Relaxed surfaces of NbC3Zr2 (P-3m1)

Miller indices refer to the conventional cell with roughly a = 3.3 Å, c = 8.0 Å. A slab's termination, or an adsorbate's site, needn't be the most stable one. Unless it was free, the lattice is the bulk crystal's, which may come from another functional.

A (01-12) slab (15 C, 5 Nb and 10 Zr atoms), relaxed in r2SCAN:
30
Lattice="3.2709 0 0 0 9.8276 0 0 0 24.3482" pbc="T T F"
C 0 3.273 7.515
Zr 1.635 1.61 7.628
Zr 1.635 4.94 7.585
C 0 6.662 7.551
C 0 9.76 7.614
Nb 1.635 8.213 7.763
C 1.635 4.912 9.807
C 1.635 8.247 9.808
Nb 0 0.043 9.927
C 1.635 1.579 9.855
Zr 0 3.244 9.885
Zr 0 6.541 9.897
C 0 0.05 12.143
Nb 1.635 1.633 12.174
C 0 3.216 12.205
Zr 1.635 4.874 12.187
C 0 6.547 12.174
Zr 1.635 8.219 12.162
Nb 0 3.223 14.421
Zr 0 0.022 14.464
C 1.635 1.686 14.493
C 1.635 4.846 14.54
Zr 0 6.552 14.451
C 1.635 8.182 14.541
Nb 1.635 4.881 16.586
Zr 1.635 1.656 16.72
C 0 3.333 16.734
C 0 6.432 16.797
Zr 1.635 8.153 16.763
C 0 9.821 16.833
